Relaxed structures: Zn0.5625Cd0.4375Te/MgSe0.375Te0.625 on Zn0.625Cd0.375Te(110)

Each layer is strained to the substrate's lattice, and an alloy is one quasirandom cell.

Bulk Zn0.5625Cd0.4375Te, strained in its (110) plane (7 Cd, 16 Te and 9 Zn atoms), relaxed in r2SCAN+rVV10:
32
Lattice="8.8417 0 0 0 12.504 0 0 0 8.8998" pbc="T T T"
Te 6.742 4.812 1.111
Te 2.194 10.905 1.116
Te 2.092 4.683 1.223
Zn 0.042 6.329 1.151
Cd 4.376 6.304 1.153
Te 6.633 11.026 1.228
Zn 0.035 12.435 1.151
Zn 4.372 12.45 1.161
Te 4.309 1.586 3.239
Te 0.107 1.436 3.337
Zn 2.148 3.097 3.323
Cd 6.683 3.094 3.321
Te 0.004 7.854 3.322
Te 4.423 8.049 3.336
Zn 2.158 9.411 3.319
Zn 6.687 9.414 3.317
Te 2.104 4.661 5.449
Zn 0.042 6.322 5.514
Cd 4.38 6.3 5.518
Te 6.736 10.936 5.456
Zn 0.045 12.435 5.518
Cd 4.382 12.463 5.53
Te 6.737 4.786 5.56
Te 2.108 10.821 5.563
Te 0.003 1.308 7.782
Cd 2.149 3.108 7.798
Cd 6.695 3.098 7.8
Te 0.117 7.73 7.793
Te 4.319 7.935 7.785
Zn 2.154 9.407 7.808
Cd 6.701 9.414 7.818
Te 4.42 1.464 7.899

Bulk MgSe0.375Te0.625, strained in its (110) plane (16 Mg, 6 Se and 10 Te atoms), relaxed in r2SCAN+rVV10:
32
Lattice="8.8417 0 0 0 12.504 0 0 0 8.8541" pbc="T T T"
Mg 0.137 6.14 1.113
Mg 4.302 6.127 1.133
Te 2.21 10.991 1.129
Te 6.631 11.012 1.12
Mg 0.008 0.169 1.243
Mg 4.413 0.168 1.244
Se 2.214 4.598 1.156
Te 6.64 4.611 1.166
Mg 2.206 3.121 3.341
Mg 6.656 9.33 3.315
Se 0.039 1.647 3.372
Se 4.377 1.65 3.369
Te 0.061 7.743 3.356
Te 4.396 7.749 3.36
Mg 2.229 9.462 3.448
Mg 6.631 3.002 3.456
Mg 0.132 0.062 5.426
Mg 4.285 0.06 5.418
Se 2.205 4.625 5.476
Se 6.624 4.616 5.486
Mg 4.416 6.014 5.507
Mg 8.835 6.011 5.507
Se 2.209 11.017 5.504
Te 6.63 11.037 5.493
Mg 6.608 3.192 7.632
Mg 2.21 9.485 7.61
Te 0.036 1.628 7.72
Te 4.358 1.616 7.718
Mg 2.204 3.342 7.725
Te 0.036 7.737 7.695
Te 4.378 7.727 7.708
Mg 6.626 9.37 7.719

A superlattice of the two layers (14 Cd, 32 Mg, 12 Se, 52 Te and 18 Zn atoms), relaxed in r2SCAN:
128
Lattice="8.8417 0 0 0 12.504 0 0 0 35.5078" pbc="T T T"
Te 6.731 4.807 0.991
Zn 0.02 0.003 1.123
Zn 4.389 0.021 1.114
Te 2.101 4.715 1.129
Zn 0.025 6.347 1.141
Cd 4.386 6.352 1.102
Te 2.204 10.993 1.114
Te 6.631 11.047 1.144
Te 4.321 1.635 3.205
Zn 2.152 3.141 3.249
Te 0.102 1.483 3.322
Cd 6.687 3.155 3.254
Te 0.005 7.885 3.3
Te 4.426 8.096 3.281
Zn 2.155 9.462 3.289
Zn 6.695 9.471 3.266
Te 2.117 4.695 5.397
Te 6.743 10.972 5.422
Te 6.738 4.827 5.511
Zn 0.052 6.348 5.489
Cd 4.384 6.351 5.474
Te 2.111 10.854 5.546
Zn 0.05 12.479 5.504
Cd 4.386 12.501 5.492
Te 0.012 1.362 7.761
Cd 6.697 3.148 7.762
Cd 2.163 3.161 7.766
Te 0.119 7.755 7.767
Te 4.323 7.957 7.768
Zn 2.157 9.429 7.793
Cd 6.703 9.444 7.788
Te 4.426 1.504 7.865
Te 6.745 4.836 9.999
Zn 0.048 6.349 10.021
Te 2.196 10.948 9.992
Zn 0.038 12.484 10.025
Zn 4.376 12.488 10.026
Te 2.103 4.71 10.118
Cd 4.384 6.343 10.055
Te 6.638 11.068 10.099
Te 4.316 1.606 12.125
Te 0.107 1.459 12.232
Zn 2.155 3.115 12.226
Cd 6.685 3.128 12.227
Te 0.006 7.91 12.173
Te 4.427 8.105 12.235
Zn 2.16 9.468 12.206
Zn 6.691 9.481 12.206
Te 2.113 4.724 14.337
Te 6.735 4.858 14.443
Zn 0.049 6.376 14.35
Cd 4.379 6.384 14.437
Te 6.737 10.96 14.386
Zn 0.051 12.471 14.429
Cd 4.381 12.496 14.43
Te 2.115 10.842 14.482
Te 0.018 1.435 16.633
Te 0.116 7.729 16.641
Te 4.408 1.572 16.749
Cd 2.161 3.233 16.733
Cd 6.686 3.183 16.687
Zn 2.161 9.405 16.722
Cd 6.671 9.385 16.726
Te 4.299 7.858 16.818
Mg 0.141 6.107 18.925
Te 2.192 10.913 18.929
Mg 4.27 6.093 18.968
Te 6.627 11.008 19.034
Mg 0.019 0.113 19.081
Mg 4.381 0.107 19.099
Se 2.196 4.576 19.064
Te 6.637 4.633 19.085
Se 0.043 1.604 21.198
Se 4.366 1.601 21.216
Mg 2.204 3.083 21.203
Te 0.043 7.705 21.178
Te 4.372 7.699 21.213
Mg 6.626 9.272 21.177
Mg 6.626 2.942 21.305
Mg 2.209 9.41 21.273
Mg 0.121 0.002 23.238
Mg 4.294 0.004 23.255
Se 2.204 4.583 23.337
Se 6.63 4.577 23.323
Mg 8.84 5.974 23.339
Se 2.207 10.978 23.319
Te 6.629 10.984 23.346
Mg 4.415 5.964 23.355
Mg 2.205 9.456 25.43
Te 0.039 1.572 25.531
Te 4.378 1.58 25.543
Mg 6.633 3.156 25.457
Te 0.04 7.7 25.533
Te 4.375 7.706 25.526
Mg 2.204 3.275 25.569
Mg 6.63 9.327 25.574
Se 2.205 4.567 27.818
Te 6.633 4.584 27.83
Mg 0.129 6.103 27.807
Mg 4.288 6.09 27.775
Te 2.207 10.956 27.801
Te 6.63 10.977 27.811
Mg 0.008 0.133 27.907
Mg 4.408 0.131 27.914
Se 0.041 1.624 30.024
Se 4.377 1.622 30.031
Mg 2.207 3.09 29.977
Te 4.375 7.688 30.009
Mg 6.631 9.27 29.983
Mg 6.632 2.962 30.1
Te 0.044 7.686 30.07
Mg 2.21 9.406 30.106
Mg 0.118 0.018 32.054
Mg 4.304 0.017 32.066
Se 2.206 4.557 32.133
Se 6.633 4.553 32.148
Se 2.206 11.008 32.125
Te 6.637 11.005 32.128
Mg 4.42 5.949 32.162
Mg 8.84 5.962 32.239
Te 4.389 7.824 34.215
Mg 2.192 9.504 34.238
Mg 6.645 3.132 34.289
Mg 2.195 3.173 34.313
Te 0.019 1.483 34.42
Te 4.402 1.512 34.415
Te 0.037 7.749 34.403
Mg 6.648 9.398 34.39
